Relaxed structures from a DFT study of these cases:
- aniline adsorbed on α-cristobalite SiO2(101) with 4.9 OCH3 per nm²
- the reaction OMe* + aniline → NHPh* + MeOH on α-cristobalite SiO2(101) with 4.9 OCH3 per nm²
- the reaction aniline → NHPh* + H* (by N-H scission, opening one of the surface's Si-O bonds) on α-cristobalite SiO2(101) with 4.9 OCH3 per nm²
- the reaction aniline → C6H6N(CH3)* + H* (in which the surface's O-C bond parts, with what it took from the surface in brackets) on α-cristobalite SiO2(101) with 4.9 OCH3 per nm²

They can include metastable forms and reference structures, such as a clean host or a free molecule. Learned potentials proposed many of the starting structures, and made any amorphous part.

A slab (C14H39NO64Si32), relaxed in r2SCAN+rVV10 with the first 40 atoms held:
150
Lattice="12.8567 0 0 -2.0524 12.6918 0 0 0 30" pbc="T T F"
H 7.08 2.814 6
H 3.353 5.987 6
H -0.375 9.16 6
H 8.755 12.333 6
H 1.73 0.184 6.474
H 10.859 3.357 6.474
H 7.132 6.53 6.474
H 3.405 9.703 6.474
O 5.86 1.102 7.332
O 2.133 4.275 7.332
O 11.262 7.448 7.332
O 7.535 10.621 7.332
Si 6.589 2.542 7.355
Si 2.862 5.715 7.355
Si -0.866 8.888 7.355
Si 8.264 12.061 7.355
Si 2.254 0.294 7.843
O 9.266 0.518 7.774
Si 11.383 3.467 7.843
O 5.539 3.691 7.774
Si 7.656 6.64 7.843
O 1.812 6.864 7.774
Si 3.929 9.813 7.843
O 10.942 10.037 7.774
O 0 2.816 7.898
O 9.129 5.989 7.898
O 5.402 9.162 7.898
O 1.675 12.335 7.898
Si 5.232 0.017 8.345
O 2.383 1.84 8.29
Si 1.505 3.19 8.345
O 11.512 5.013 8.29
Si 10.634 6.363 8.345
O 7.785 8.186 8.29
Si 6.907 9.536 8.345
O 4.058 11.358 8.29
O 7.806 2.577 8.414
O 4.078 5.75 8.414
O 0.351 8.923 8.414
O 9.48 12.096 8.414
Si 9.105 1.719 8.841
Si 5.377 4.891 8.845
Si 1.65 8.064 8.849
Si 10.775 11.238 8.839
O 10.406 2.675 8.866
O 6.679 5.847 8.865
O 2.952 9.022 8.865
O -0.774 12.188 8.867
O 5.265 0.64 9.839
O 1.537 3.838 9.824
O 10.666 6.996 9.831
O 6.937 10.167 9.837
O 8.91 1.105 10.318
O 5.19 4.279 10.326
O 1.471 7.477 10.342
O 10.542 10.631 10.314
Si 4.722 0.371 11.335
O 0.237 2.122 11.28
Si 0.982 3.555 11.313
O 9.337 5.312 11.318
Si 10.111 6.728 11.321
O 5.624 8.467 11.307
Si 6.383 9.892 11.329
O 1.928 11.627 11.334
O -0.057 4.708 11.746
O 9.084 7.9 11.737
Si 9.552 1.276 11.791
O 3.688 1.53 11.764
Si 5.812 4.435 11.811
Si 2.07 7.624 11.839
O -0.209 10.102 11.811
Si -1.67 10.791 11.782
O 5.347 11.054 11.761
O 11.016 0.602 11.862
O 7.281 3.772 11.901
O 3.547 6.983 11.941
O 9.703 2.836 12.176
O 5.952 5.994 12.21
O -1.496 12.342 12.192
Si 12.527 1.001 12.294
Si 8.797 4.165 12.317
Si 5.076 7.345 12.333
O 2.175 9.178 12.283
Si 1.274 10.521 12.302
O 5.936 0.402 12.404
O 2.206 3.597 12.365
O 11.328 6.767 12.38
O 7.595 9.932 12.4
O 8.561 0.538 12.826
Si 3.497 2.747 12.82
O 4.825 3.676 12.838
Si -0.239 5.904 12.825
O 1.085 6.839 12.847
Si 8.906 9.093 12.815
O 10.22 10.041 12.837
Si 5.212 12.271 12.823
O -0.24 1.608 13.787
O 8.904 4.729 13.831
O 5.218 7.946 13.826
O 1.229 11.163 13.791
H 3.9 10.085 14.208
O 3.2 2.24 14.324
O -0.535 5.377 14.321
O 8.663 8.546 14.321
O 5.136 11.766 14.357
H 0.602 3.68 14.725
H 9.753 6.81 14.679
H -0.441 10.357 14.738
H 4.233 0.509 14.801
H 10.127 3.329 14.777
H 6.516 6.617 14.763
C -0.032 0.793 14.945
C 0.636 10.479 14.89
C 4.216 10.838 14.93
H 10.228 12.54 14.871
C 9.226 3.918 14.96
C 5.639 7.229 14.983
H 10.625 8.326 15.007
H 1.092 9.494 15.034
H 1.036 0.592 15.061
C 4.156 1.55 15.123
H 5.142 2.02 15.058
C 0.428 4.683 15.117
H 1.375 5.23 15.146
C 9.654 7.826 15.061
H 8.398 3.245 15.202
H 6.861 11.225 15.196
H 3.344 11.373 15.307
H 4.833 6.591 15.354
H 8.078 10.116 15.587
H 5.902 7.962 15.746
H 12.454 1.335 15.812
H 9.403 4.584 15.804
H 4.726 10.342 15.756
H 0.796 11.08 15.786
N 7.518 10.898 15.892
H 8.735 0.689 16.14
H 0.026 4.61 16.127
H 9.325 7.794 16.101
H 3.814 1.586 16.157
C 9.609 0.462 16.742
C 8.108 11.865 16.67
H 9.68 10.591 17.405
C 9.244 11.584 17.445
C 10.174 1.426 17.562
H 9.727 2.413 17.605
C 11.301 1.142 18.331
C 9.801 12.558 18.26
H 10.678 12.316 18.85
H 11.737 1.896 18.972

A slab (C14H39NO64Si32), relaxed in r2SCAN+rVV10 with the first 40 atoms held:
150
Lattice="12.8567 0 0 -2.0524 12.6918 0 0 0 30" pbc="T T F"
H 7.08 2.814 6
H 3.353 5.987 6
H -0.375 9.16 6
H 8.755 12.333 6
H 1.73 0.184 6.474
H 10.859 3.357 6.474
H 7.132 6.53 6.474
H 3.405 9.703 6.474
O 5.86 1.102 7.332
O 2.133 4.275 7.332
O 11.262 7.448 7.332
O 7.535 10.621 7.332
Si 6.589 2.542 7.355
Si 2.862 5.715 7.355
Si -0.866 8.888 7.355
Si 8.264 12.061 7.355
Si 2.254 0.294 7.843
O 9.266 0.518 7.774
Si 11.383 3.467 7.843
O 5.539 3.691 7.774
Si 7.656 6.64 7.843
O 1.812 6.864 7.774
Si 3.929 9.813 7.843
O 10.942 10.037 7.774
O 0 2.816 7.898
O 9.129 5.989 7.898
O 5.402 9.162 7.898
O 1.675 12.335 7.898
Si 5.232 0.017 8.345
O 2.383 1.84 8.29
Si 1.505 3.19 8.345
O 11.512 5.013 8.29
Si 10.634 6.363 8.345
O 7.785 8.186 8.29
Si 6.907 9.536 8.345
O 4.058 11.358 8.29
O 7.806 2.577 8.414
O 4.078 5.75 8.414
O 0.351 8.923 8.414
O 9.48 12.096 8.414
Si 9.105 1.719 8.842
Si 5.377 4.891 8.845
Si 1.651 8.065 8.848
Si 10.775 11.238 8.839
O 10.406 2.675 8.865
O 6.679 5.848 8.865
O 2.952 9.022 8.865
O -0.774 12.188 8.867
O 5.265 0.64 9.839
O 1.537 3.837 9.825
O 10.668 6.996 9.831
O 6.936 10.167 9.837
O 8.913 1.107 10.32
O 5.19 4.279 10.326
O 1.47 7.477 10.341
O 10.539 10.632 10.314
Si 4.716 0.372 11.332
O 0.229 2.122 11.279
Si 0.977 3.553 11.312
O 9.329 5.314 11.314
Si 10.106 6.729 11.318
O 5.613 8.472 11.304
Si 6.378 9.895 11.328
O 1.918 11.629 11.328
O -0.06 4.71 11.742
O 9.082 7.904 11.73
Si 9.548 1.281 11.796
O 3.682 1.532 11.758
Si 5.806 4.438 11.812
Si 2.064 7.626 11.839
O -0.217 10.101 11.815
Si -1.677 10.791 11.784
O 5.346 11.06 11.759
O 11.01 0.607 11.878
O 7.275 3.776 11.91
O 3.54 6.984 11.946
O 9.698 2.841 12.181
O 5.944 5.998 12.209
O -1.501 12.342 12.192
Si 12.525 1.003 12.3
Si 8.793 4.172 12.319
Si 5.07 7.35 12.33
O 2.17 9.181 12.281
Si 1.268 10.524 12.3
O 5.927 0.402 12.403
O 2.2 3.595 12.366
O 11.32 6.763 12.381
O 7.587 9.929 12.402
O 8.551 0.545 12.828
Si 3.492 2.746 12.817
O 4.816 3.68 12.836
Si -0.244 5.904 12.823
O 1.076 6.844 12.846
Si 8.9 9.09 12.814
O 10.211 10.043 12.839
Si 5.206 12.275 12.822
O -0.227 1.611 13.79
O 8.906 4.744 13.829
O 5.224 7.958 13.82
O 1.228 11.171 13.787
H 3.856 10.115 14.175
O 3.197 2.234 14.32
O -0.536 5.371 14.318
O 8.656 8.533 14.316
O 5.126 11.768 14.355
H 0.661 3.708 14.699
H 9.816 6.839 14.666
H -0.441 10.365 14.737
H 4.263 0.512 14.76
H 10.104 3.337 14.795
H 6.379 6.537 14.807
C 0.06 0.814 14.944
C 0.635 10.495 14.891
C 4.209 10.831 14.918
H 1.123 0.565 14.963
C 9.21 3.94 14.968
C 5.542 7.214 14.992
H 1.095 9.513 15.046
H 10.269 12.59 14.951
C 4.151 1.537 15.117
H 5.125 2.035 15.095
C 0.438 4.691 15.114
C 9.657 7.84 15.068
H 10.603 8.388 15.057
H 8.371 3.282 15.212
H 1.361 5.275 15.18
H 6.835 11.236 15.193
H 4.675 6.639 15.331
H 3.359 11.364 15.346
H 8.015 10.071 15.538
H 4.736 10.291 15.705
H -0.199 1.396 15.826
H 9.392 4.613 15.806
H 5.829 7.926 15.766
H 0.788 11.105 15.781
N 7.495 10.872 15.867
H 3.78 1.527 16.142
H 0.019 4.573 16.113
H 9.298 7.766 16.096
H 8.838 0.698 16.161
C 8.146 11.8 16.643
C 9.712 0.422 16.742
H 9.672 10.444 17.326
C 9.283 11.456 17.391
C 10.334 1.345 17.567
H 9.935 2.351 17.63
C 9.9 12.391 18.209
C 11.459 0.997 18.311
H 10.775 12.099 18.779
H 11.941 1.72 18.956

A slab (C14H39NO64Si32), relaxed in r2SCAN+rVV10 with the first 40 atoms held:
150
Lattice="12.8567 0 0 -2.0524 12.6918 0 0 0 30" pbc="T T F"
H 7.08 2.814 6
H 3.353 5.987 6
H -0.375 9.16 6
H 8.755 12.333 6
H 1.73 0.184 6.474
H 10.859 3.357 6.474
H 7.132 6.53 6.474
H 3.405 9.703 6.474
O 5.86 1.102 7.332
O 2.133 4.275 7.332
O 11.262 7.448 7.332
O 7.535 10.621 7.332
Si 6.589 2.542 7.355
Si 2.862 5.715 7.355
Si -0.866 8.888 7.355
Si 8.264 12.061 7.355
Si 2.254 0.294 7.843
O 9.266 0.518 7.774
Si 11.383 3.467 7.843
O 5.539 3.691 7.774
Si 7.656 6.64 7.843
O 1.812 6.864 7.774
Si 3.929 9.813 7.843
O 10.942 10.037 7.774
O 0 2.816 7.898
O 9.129 5.989 7.898
O 5.402 9.162 7.898
O 1.675 12.335 7.898
Si 5.232 0.017 8.345
O 2.383 1.84 8.29
Si 1.505 3.19 8.345
O 11.512 5.013 8.29
Si 10.634 6.363 8.345
O 7.785 8.186 8.29
Si 6.907 9.536 8.345
O 4.058 11.358 8.29
O 7.806 2.577 8.414
O 4.078 5.75 8.414
O 0.351 8.923 8.414
O 9.48 12.096 8.414
Si 9.105 1.718 8.847
Si 5.377 4.892 8.847
Si 1.647 8.065 8.841
Si 10.779 11.238 8.842
O 10.406 2.676 8.865
O 6.679 5.849 8.865
O 2.954 9.017 8.867
O -0.775 12.194 8.865
O 5.26 0.659 9.827
O 1.527 3.824 9.833
O 10.667 7.003 9.828
O 6.94 10.154 9.839
O 8.926 1.11 10.33
O 5.191 4.303 10.337
O 1.422 7.466 10.321
O 10.587 10.634 10.325
Si 4.705 0.41 11.321
O 0.178 2.164 11.331
Si 0.961 3.578 11.323
O 9.327 5.349 11.334
Si 10.105 6.762 11.318
Si 6.387 9.945 11.34
O 1.896 11.673 11.327
O 5.648 8.512 11.411
O 3.668 1.579 11.724
O -0.056 4.761 11.733
O 9.087 7.95 11.714
O 5.369 11.133 11.709
Si 9.52 1.295 11.823
Si 5.792 4.477 11.829
O 3.528 6.959 11.833
Si 2.062 7.633 11.792
Si -1.635 10.818 11.799
O 7.262 3.82 11.933
O -0.172 10.148 11.889
O 10.987 0.629 11.954
O 9.672 2.862 12.189
O 5.919 6.033 12.245
O 2.226 9.188 12.199
O -1.495 12.38 12.182
Si 12.511 1.019 12.341
Si 8.783 4.203 12.332
Si 5.012 7.368 12.344
Si 1.34 10.535 12.324
O 5.918 0.466 12.38
O 2.176 3.613 12.387
O 11.321 6.811 12.381
O 7.615 10.007 12.399
Si 3.483 2.767 12.812
O 4.796 3.715 12.845
Si -0.24 5.952 12.815
O 1.086 6.887 12.844
Si 8.916 9.14 12.793
O 10.235 10.075 12.843
Si 5.156 12.293 12.831
O 8.518 0.567 12.855
O 8.916 4.772 13.843
O 1.414 11.101 13.838
O -0.22 1.57 13.858
O 4.954 7.927 13.865
O 3.205 2.222 14.307
O -0.53 5.417 14.311
O 8.64 8.595 14.297
O 4.86 11.71 14.296
H 3.272 6.878 14.525
H 1.212 0.268 14.639
H 4.388 0.554 14.706
H 0.666 3.751 14.668
H 8.248 11.882 14.657
H 10.087 3.375 14.844
H 9.767 6.911 14.759
H 5.58 11.198 14.756
C 4.262 7.19 14.872
H 2.874 10.068 14.89
C 0.349 0.858 14.954
C 9.158 3.937 14.971
H 10.589 8.469 15.032
H 1.22 9.403 15.038
C 1.814 10.319 14.963
C 4.194 1.556 15.092
H 5.129 2.123 15.102
H 8.331 3.237 15.126
C 0.438 4.727 15.098
C 9.634 7.941 15.093
H 1.362 5.308 15.178
H 4.831 6.3 15.159
H 7.387 9.847 15.156
H 12.46 0.202 15.408
C 7.781 11.81 15.64
H 0.68 1.591 15.691
H 4.147 7.835 15.742
N 6.947 10.611 15.662
H 9.228 0.015 15.774
H 9.247 4.58 15.846
H 1.654 10.921 15.857
H 3.812 1.483 16.111
H 0.017 4.593 16.095
H 9.285 7.95 16.126
H 6.626 8.104 16.342
H 8.557 11.784 16.413
C 6.442 10.169 16.893
C 6.303 8.794 17.115
H 6.13 12.128 17.732
C 6.031 11.061 17.886
C 5.754 8.327 18.299
H 5.658 7.259 18.457
C 5.478 10.581 19.066
C 5.333 9.216 19.283
H 5.153 11.286 19.822
H 4.906 8.85 20.208

A slab (C14H39NO64Si32), relaxed in r2SCAN+rVV10 with the first 40 atoms held:
150
Lattice="12.8567 0 0 -2.0524 12.6918 0 0 0 30" pbc="T T F"
H 7.08 2.814 6
H 3.353 5.987 6
H -0.375 9.16 6
H 8.755 12.333 6
H 1.73 0.184 6.474
H 10.859 3.357 6.474
H 7.132 6.53 6.474
H 3.405 9.703 6.474
O 5.86 1.102 7.332
O 2.133 4.275 7.332
O 11.262 7.448 7.332
O 7.535 10.621 7.332
Si 6.589 2.542 7.355
Si 2.862 5.715 7.355
Si -0.866 8.888 7.355
Si 8.264 12.061 7.355
Si 2.254 0.294 7.843
O 9.266 0.518 7.774
Si 11.383 3.467 7.843
O 5.539 3.691 7.774
Si 7.656 6.64 7.843
O 1.812 6.864 7.774
Si 3.929 9.813 7.843
O 10.942 10.037 7.774
O 0 2.816 7.898
O 9.129 5.989 7.898
O 5.402 9.162 7.898
O 1.675 12.335 7.898
Si 5.232 0.017 8.345
O 2.383 1.84 8.29
Si 1.505 3.19 8.345
O 11.512 5.013 8.29
Si 10.634 6.363 8.345
O 7.785 8.186 8.29
Si 6.907 9.536 8.345
O 4.058 11.358 8.29
O 7.806 2.577 8.414
O 4.078 5.75 8.414
O 0.351 8.923 8.414
O 9.48 12.096 8.414
Si 9.105 1.721 8.843
Si 5.375 4.891 8.843
Si 1.648 8.065 8.841
Si 10.779 11.237 8.846
O 10.408 2.675 8.866
O 6.679 5.846 8.867
O 2.953 9.018 8.866
O -0.775 12.193 8.865
O 5.267 0.649 9.833
O 1.537 3.824 9.831
O 10.671 6.985 9.838
O 6.941 10.166 9.835
O 8.911 1.129 10.33
O 5.168 4.284 10.324
O 1.431 7.46 10.319
O 10.584 10.637 10.331
Si 4.712 0.367 11.322
O 0.237 2.108 11.301
Si 0.984 3.54 11.321
O 9.4 5.25 11.31
Si 10.126 6.694 11.329
O 5.66 8.445 11.314
Si 6.403 9.88 11.33
O 1.905 11.631 11.299
O -0.046 4.703 11.75
Si 9.531 1.274 11.814
O 3.68 1.526 11.754
Si 5.782 4.437 11.808
O 3.533 6.936 11.843
Si 2.066 7.61 11.793
O 9.08 7.846 11.754
Si -1.651 10.783 11.816
O 5.36 11.027 11.77
O 11.001 0.619 11.895
O 7.256 3.784 11.887
O -0.177 10.127 11.886
O 5.92 5.989 12.233
O 2.223 9.162 12.215
O -1.524 12.335 12.248
Si 12.516 1.004 12.33
O 9.651 2.823 12.269
Si 8.761 4.175 12.334
Si 5.033 7.339 12.297
Si 1.336 10.511 12.311
O 5.929 0.395 12.385
O 2.203 3.582 12.38
O 11.335 6.742 12.403
O 7.62 9.908 12.391
O 8.545 0.494 12.826
Si 3.492 2.725 12.828
O 4.814 3.666 12.843
Si -0.215 5.899 12.831
O 1.099 6.85 12.835
Si 8.917 9.051 12.827
O 10.236 9.992 12.835
Si 5.177 12.243 12.824
O -0.242 1.647 13.807
O 8.826 4.753 13.84
O 5.059 7.956 13.796
O 1.43 11.109 13.812
O 3.215 2.204 14.329
O -0.442 5.371 14.34
O 8.654 8.513 14.327
O 4.922 11.746 14.342
H 9.604 2.357 14.561
H 6.913 4.374 14.583
H 7.421 6.084 14.573
H 4.393 0.539 14.747
H 0.767 3.721 14.726
C 7.755 5.056 14.73
H 6.011 10.012 14.733
H 9.926 6.922 14.784
H 0.562 0.079 14.915
H 4.801 6.205 14.905
H 3.412 7.319 14.891
C 4.505 7.259 14.906
C -0.144 0.906 15.024
H 1.533 5.302 15.012
H 1.073 9.436 15.011
H 2.764 10.005 14.951
C 1.717 10.319 14.962
H 6.88 11.534 15.045
C 4.198 1.544 15.126
H 5.134 2.111 15.141
C 0.6 4.736 15.088
C 9.668 7.921 15.141
H 10.569 8.54 15.148
C 5.908 11.035 15.099
H 11.729 0.533 15.318
H 8.543 1.311 15.332
N 9.382 1.865 15.413
H 10.829 4.054 15.653
H 8.129 4.94 15.748
H 0.22 1.586 15.794
H 4.876 7.728 15.817
H 1.538 10.936 15.841
H 3.807 1.48 16.141
H 0.284 4.702 16.13
H 5.574 11.018 16.137
H 9.276 7.849 16.155
C 9.535 2.604 16.573
C 10.365 3.733 16.58
C 10.549 4.456 17.749
H 11.184 5.336 17.731
H 8.265 1.346 17.768
C 8.907 2.221 17.764
C 9.104 2.951 18.927
C 9.925 4.075 18.933
H 8.608 2.639 19.839
H 10.074 4.643 19.842

A slab (C14H39NO64Si32), relaxed in r2SCAN+rVV10 with the first 40 atoms held:
150
Lattice="12.8567 0 0 -2.0524 12.6918 0 0 0 30" pbc="T T F"
H 7.08 2.814 6
H 3.353 5.987 6
H -0.375 9.16 6
H 8.755 12.333 6
H 1.73 0.184 6.474
H 10.859 3.357 6.474
H 7.132 6.53 6.474
H 3.405 9.703 6.474
O 5.86 1.102 7.332
O 2.133 4.275 7.332
O 11.262 7.448 7.332
O 7.535 10.621 7.332
Si 6.589 2.542 7.355
Si 2.862 5.715 7.355
Si -0.866 8.888 7.355
Si 8.264 12.061 7.355
Si 2.254 0.294 7.843
O 9.266 0.518 7.774
Si 11.383 3.467 7.843
O 5.539 3.691 7.774
Si 7.656 6.64 7.843
O 1.812 6.864 7.774
Si 3.929 9.813 7.843
O 10.942 10.037 7.774
O 0 2.816 7.898
O 9.129 5.989 7.898
O 5.402 9.162 7.898
O 1.675 12.335 7.898
Si 5.232 0.017 8.345
O 2.383 1.84 8.29
Si 1.505 3.19 8.345
O 11.512 5.013 8.29
Si 10.634 6.363 8.345
O 7.785 8.186 8.29
Si 6.907 9.536 8.345
O 4.058 11.358 8.29
O 7.806 2.577 8.414
O 4.078 5.75 8.414
O 0.351 8.923 8.414
O 9.48 12.096 8.414
Si 9.102 1.719 8.842
Si 5.376 4.889 8.839
Si 1.651 8.066 8.844
Si 10.779 11.238 8.845
O 10.407 2.673 8.865
O 6.677 5.848 8.866
O 2.955 9.019 8.865
O -0.776 12.194 8.866
O 5.269 0.671 9.82
O 1.541 3.821 9.834
O 10.671 7.004 9.829
O 6.911 10.15 9.845
O 8.894 1.117 10.321
O 5.177 4.25 10.305
O 1.469 7.475 10.335
O 10.591 10.637 10.332
Si 4.734 0.384 11.315
O 0.246 2.134 11.339
Si 1.002 3.56 11.331
O 9.336 5.325 11.301
Si 10.109 6.743 11.318
O 1.974 11.621 11.288
O 5.612 8.511 11.423
Si 6.385 9.93 11.358
O 3.674 1.525 11.744
O 9.088 7.915 11.738
Si 9.527 1.293 11.796
Si 5.819 4.416 11.776
O -0.025 4.729 11.751
Si 2.079 7.645 11.821
Si -1.649 10.806 11.816
O 5.37 11.104 11.788
O 10.988 0.605 11.852
O 7.29 3.76 11.859
O 3.544 6.971 11.931
O -0.17 10.167 11.909
O 5.965 5.984 12.133
O 9.712 2.854 12.179
O 2.227 9.198 12.24
O -1.527 12.362 12.231
Si 12.485 1.012 12.312
Si 8.793 4.178 12.294
Si 5.072 7.309 12.341
Si 1.345 10.554 12.327
O 5.952 0.464 12.367
O 2.222 3.591 12.39
O 11.324 6.766 12.382
O 7.625 9.97 12.391
Si 3.52 2.731 12.816
O 4.84 3.675 12.823
Si -0.225 5.929 12.819
O 1.084 6.884 12.84
Si 8.911 9.105 12.825
O 8.546 0.585 12.854
O 10.24 10.034 12.852
Si 5.192 12.312 12.864
O 12.508 1.61 13.819
O 8.857 4.76 13.806
O 1.446 11.182 13.811
O 5.192 7.722 13.915
O 3.271 2.205 14.324
O -0.498 5.401 14.323
O 8.635 8.554 14.319
O 5.036 11.852 14.388
H -0.427 10.723 14.611
H 0.029 12.449 14.618
H 9.857 6.92 14.737
H 2.328 8.09 14.746
H 4.459 11.126 14.715
C 0.398 11.428 14.743
H 4.568 0.635 14.774
H 0.629 3.705 14.756
H 5.034 5.852 14.84
H 6.678 6.543 14.767
H 10.883 0.927 14.923
C 11.976 0.876 14.918
H 10.242 3.688 14.917
C 9.184 3.959 14.94
C 5.62 6.772 14.902
H 10.226 12.517 14.88
H 8.576 3.05 14.974
C 4.303 1.632 15.129
H 5.198 2.26 15.119
C 0.497 4.732 15.102
H 1.455 5.258 15.05
C 9.633 7.918 15.117
H 10.553 8.51 15.137
H 4.382 9.011 15.064
H 0.101 7.588 15.649
C 2.015 8.534 15.683
H 0.802 11.299 15.747
H 12.362 1.321 15.835
H 8.986 4.553 15.832
N 4.136 9.677 15.793
H 5.466 7.224 15.881
H 3.924 1.564 16.148
H 0.156 4.73 16.138
H 9.241 7.84 16.132
H 6.178 9.904 16.084
C 0.759 8.256 16.196
C 2.893 9.387 16.362
C 5.265 9.957 16.675
H 5.197 10.966 17.084
C 0.351 8.817 17.404
H 5.324 9.244 17.507
C 2.487 9.94 17.58
H -0.63 8.599 17.808
C 1.224 9.654 18.088
H 3.152 10.594 18.129
H 0.924 10.092 19.033

A slab (C14H39NO64Si32), relaxed in r2SCAN+rVV10 with the first 40 atoms held:
150
Lattice="12.8567 0 0 -2.0524 12.6918 0 0 0 30" pbc="T T F"
H 7.08 2.814 6
H 3.353 5.987 6
H -0.375 9.16 6
H 8.755 12.333 6
H 1.73 0.184 6.474
H 10.859 3.357 6.474
H 7.132 6.53 6.474
H 3.405 9.703 6.474
O 5.86 1.102 7.332
O 2.133 4.275 7.332
O 11.262 7.448 7.332
O 7.535 10.621 7.332
Si 6.589 2.542 7.355
Si 2.862 5.715 7.355
Si -0.866 8.888 7.355
Si 8.264 12.061 7.355
Si 2.254 0.294 7.843
O 9.266 0.518 7.774
Si 11.383 3.467 7.843
O 5.539 3.691 7.774
Si 7.656 6.64 7.843
O 1.812 6.864 7.774
Si 3.929 9.813 7.843
O 10.942 10.037 7.774
O 0 2.816 7.898
O 9.129 5.989 7.898
O 5.402 9.162 7.898
O 1.675 12.335 7.898
Si 5.232 0.017 8.345
O 2.383 1.84 8.29
Si 1.505 3.19 8.345
O 11.512 5.013 8.29
Si 10.634 6.363 8.345
O 7.785 8.186 8.29
Si 6.907 9.536 8.345
O 4.058 11.358 8.29
O 7.806 2.577 8.414
O 4.078 5.75 8.414
O 0.351 8.923 8.414
O 9.48 12.096 8.414
Si 9.104 1.718 8.842
Si 5.377 4.891 8.845
Si 1.651 8.064 8.85
Si 10.775 11.238 8.839
O 10.406 2.675 8.865
O 6.679 5.848 8.865
O 2.952 9.022 8.865
O -0.774 12.188 8.867
O 5.266 0.642 9.838
O 1.537 3.837 9.825
O 10.665 6.995 9.831
O 6.937 10.168 9.836
O 8.908 1.105 10.318
O 5.188 4.28 10.326
O 1.473 7.479 10.344
O 10.541 10.633 10.314
Si 4.719 0.367 11.332
O 0.232 2.119 11.274
Si 0.979 3.551 11.312
O 9.337 5.308 11.32
Si 10.109 6.726 11.32
O 5.623 8.462 11.298
Si 6.38 9.888 11.326
O 1.926 11.621 11.321
O -0.059 4.705 11.746
O 9.082 7.897 11.736
Si 9.547 1.273 11.792
O 3.682 1.523 11.762
Si 5.807 4.433 11.811
Si 2.067 7.624 11.843
O -0.214 10.104 11.817
Si -1.675 10.792 11.785
O 5.342 11.048 11.76
O 11.011 0.6 11.864
O 7.277 3.773 11.902
O 3.545 6.987 11.949
O 9.697 2.832 12.181
O 5.946 5.991 12.214
O -1.503 12.342 12.198
Si 12.522 1.003 12.294
Si 8.793 4.163 12.319
Si 5.077 7.347 12.332
O 2.168 9.178 12.289
Si 1.271 10.524 12.299
O 5.931 0.396 12.402
O 2.201 3.589 12.367
O 11.327 6.766 12.378
O 7.591 9.928 12.399
O 8.555 0.532 12.825
Si 3.493 2.739 12.819
O 4.819 3.671 12.834
Si -0.242 5.901 12.824
O 1.082 6.835 12.848
Si 8.902 9.089 12.813
O 10.214 10.04 12.838
Si 5.207 12.265 12.821
O -0.244 1.621 13.781
O 8.899 4.726 13.834
O 5.232 7.96 13.818
O 1.234 11.184 13.781
H 3.853 10.109 14.182
O 3.199 2.231 14.323
O -0.548 5.374 14.318
O 8.659 8.542 14.32
O 5.128 11.759 14.355
H 0.625 3.692 14.691
H 9.771 6.817 14.667
H -0.448 10.39 14.716
H 4.281 0.52 14.764
H 10.136 3.337 14.777
H 6.462 6.571 14.761
C 0.623 10.535 14.889
C 4.211 10.824 14.923
H 10.32 12.529 14.853
C -0.035 0.828 14.954
C 9.228 3.916 14.961
C 5.644 7.259 14.987
H 10.611 8.343 15.036
H 1.038 0.725 15.132
C 4.159 1.545 15.12
H 5.129 2.052 15.096
C 0.399 4.668 15.122
C 9.648 7.825 15.064
H 1.088 9.563 15.082
H 8.407 3.234 15.202
H 1.324 5.242 15.225
H 6.849 11.235 15.189
H 4.805 6.701 15.413
H 3.364 11.36 15.353
H 8.079 10.125 15.544
H 5.994 7.997 15.709
H 4.74 10.284 15.708
H 12.354 1.333 15.796
H 9.399 4.582 15.807
H 0.75 11.172 15.764
N 7.522 10.902 15.866
H 3.791 1.532 16.146
H -0.047 4.53 16.107
H 9.3 7.768 16.097
H 8.711 0.675 16.193
C 8.113 11.856 16.659
C 9.599 0.445 16.772
H 9.713 10.585 17.332
C 9.265 11.571 17.407
C 10.166 1.394 17.608
H 9.708 2.374 17.683
C 9.824 12.531 18.236
C 11.31 1.106 18.349
H 10.714 12.286 18.805
H 11.748 1.851 19.001
